Relaxed surfaces of OsB (P-6m2)

Miller indices refer to the conventional cell with roughly a = 2.9 Å, c = 2.9 Å. A slab's termination, or an adsorbate's site, needn't be the most stable one. Unless it was free, the lattice is the bulk crystal's, which may come from another functional.

A (10-10) slab (6 B and 6 Os atoms), relaxed in PBEsol with the first 4 atoms held:
12
Lattice="2.8612 0 0 0 2.8708 0 0 0 27.6395" pbc="T T F"
Os 0 0 12.162
B 1.431 1.435 12.991
Os 0 1.435 14.648
B 1.431 0 15.477
Os 0 0 7.307
B 1.431 1.435 7.942
Os 0 1.435 9.677
B 1.431 0 10.502
Os 0 0 17.135
B 1.431 1.435 17.956
Os 0 1.435 19.651
B 1.431 0 20.348

A (10-11) slab (16 B and 16 Os atoms), relaxed in PBEsol with the first 12 atoms held:
32
Lattice="4.0531 0 0 2.0198 5.3694 0 0 0 29.3934" pbc="T T F"
B 3.016 1.142 12.82
B 2 3.827 12.82
Os 0.99 0.375 13.133
Os 4.026 3.059 13.133
B 0.983 1.907 14.697
B 4.019 4.592 14.697
Os 3.01 1.14 15.009
Os 1.993 3.824 15.009
B 3.003 2.672 16.573
B 6.039 5.357 16.573
Os 0.976 1.905 16.886
Os 4.013 4.589 16.886
B 2.998 4.25 7.245
Os 1.9 0.779 7.613
Os 5.095 3.415 7.571
B 5.031 4.997 8.985
B 1.973 2.276 9.087
Os 4.029 1.513 9.377
Os 3.02 4.212 9.401
B 0.985 0.384 10.936
B 4.026 3.047 10.926
Os 2 2.296 11.266
Os 5.042 4.976 11.252
B 2.017 0.76 18.465
B 5.045 3.449 18.469
Os 3.007 2.679 18.724
Os 6.054 5.35 18.773
Os 2.052 0.795 20.538
B 4.101 1.472 20.51
Os 5.036 3.422 20.556
B 3.013 4.339 20.638
B 2.997 2.696 21.082

A (11-20) slab (11 B and 11 Os atoms), relaxed in PBEsol:
22
Lattice="2.8612 0 0 0 4.9723 0 0 0 28.7338" pbc="T T F"
B 1.431 3.417 7.302
Os 0 4.898 7.295
B 1.431 0.844 8.599
Os 0 2.471 8.621
Os 0 0.003 10.062
B 1.431 3.319 10.067
B 1.431 0.819 11.496
Os 0 2.481 11.502
B 1.431 3.308 12.931
Os 0 4.966 12.931
B 1.431 0.822 14.367
Os 0 2.48 14.367
B 1.431 3.308 15.803
Os 0 4.966 15.803
B 1.431 0.819 17.238
Os 0 2.481 17.232
Os 0 0.003 18.672
B 1.431 3.319 18.667
B 1.431 0.844 20.135
Os 0 2.471 20.113
B 1.431 3.417 21.432
Os 0 4.898 21.438

A (30-31) slab (15 B and 15 Os atoms), relaxed in PBEsol with the first 12 atoms held:
30
Lattice="2.8708 0 0 1.4354 8.9365 0 0 0 25.922" pbc="T T F"
B 2.871 0.452 10.772
Os 1.435 4.805 11.17
B 2.871 3.2 11.568
Os 1.435 7.553 11.966
B 2.871 5.948 12.364
Os 2.871 1.365 12.762
B 2.871 8.697 13.16
Os 2.871 4.113 13.558
B 1.435 2.509 13.956
Os 2.871 6.862 14.354
B 1.435 5.257 14.752
Os 1.435 0.673 15.15
Os 1.435 8.832 7.295
B 2.871 7.271 7.652
Os 2.871 2.705 8.136
B 1.436 1.114 8.307
Os 2.871 5.49 8.814
B 1.435 3.932 9.091
Os 2.871 8.238 9.606
B 1.435 6.633 9.97
Os 1.435 2.051 10.376
B 1.435 8.004 15.56
Os 1.435 3.448 15.923
B 2.871 1.824 16.313
Os 1.435 6.14 16.757
B 2.871 4.559 17.277
Os 1.435 8.858 17.551
B 2.871 7.338 17.772
Os 2.871 2.653 18.189
B 1.435 1.242 18.593
